Relaxed surfaces of VFeCoSi (F-43m)

Miller indices refer to the conventional cell with roughly a = 5.7 Å. A slab's termination, or an adsorbate's site, needn't be the most stable one. Unless it was free, the lattice is the bulk crystal's, which may come from another functional.

A (110) slab (5 Co, 5 Fe, 5 Si and 5 V atoms, net moment 5.9 μB), relaxed in RPBE:
20
Lattice="4.0236 0 0 0 5.6903 0 0 0 22.6072" pbc="T T F"
Si 0 2.844 7.257
V 0 5.682 7.278
Fe 2.012 1.462 7.403
Co 2.012 4.256 7.41
Si 2.012 0.001 9.295
Co 0 1.396 9.289
V 2.012 2.835 9.266
Fe 0 4.302 9.29
Fe 2.012 1.411 11.304
Si 0 2.844 11.304
Co 2.012 4.258 11.304
V 0 5.677 11.304
Si 2.012 0.001 13.312
Co 0 1.396 13.318
V 2.012 2.835 13.342
Fe 0 4.302 13.317
Fe 2.012 1.462 15.204
Co 2.012 4.256 15.197
V 0 5.682 15.329
Si 0 2.844 15.35

A (110) slab with O added as an adsorbate (10 Co, 10 Fe, 1 O, 10 Si and 10 V atoms, net moment 10.6 μB), relaxed in RPBE with the first 24 atoms held:
41
Lattice="4.0236 5.6903 0 -4.0236 5.6903 0 0 0 22.6072" pbc="T T F"
Si 0 2.845 6.008
V 0 5.683 6.028
Si 0 8.535 6.008
V 0 11.373 6.028
Co -2.012 4.256 6.161
Co 2.012 4.256 6.161
Fe -2.012 7.152 6.152
Fe 2.012 7.152 6.152
Co 0 1.396 8.039
Fe 0 4.302 8.041
Si -2.012 5.691 8.045
Si 2.012 5.691 8.045
Co 0 7.086 8.039
V -2.012 8.526 8.015
V 2.012 8.526 8.015
Fe 0 9.992 8.041
Si 0 2.844 10.054
Co -2.012 4.258 10.054
Co 2.012 4.258 10.054
V 0 5.677 10.054
Fe -2.012 7.101 10.054
Fe 2.012 7.101 10.054
Si 0 8.534 10.054
V 0 11.367 10.054
Si 2.012 5.699 12.022
Co -0.014 1.378 12.077
V -2.012 2.894 12.063
Fe 0.038 4.321 12.086
Si -2.012 5.688 12.071
Co 0.014 7.068 12.077
V -2.012 8.496 12.104
Fe -0.038 10.011 12.086
Co -2.012 4.303 13.93
Fe 2.012 7.3 13.939
Co 2.012 3.926 14.038
Fe -2.012 7.023 14.007
Si -0.022 2.822 14.085
Si 0.022 8.512 14.085
V 0.181 5.671 14.159
V 3.842 5.671 14.159
O 2.012 5.649 15.027
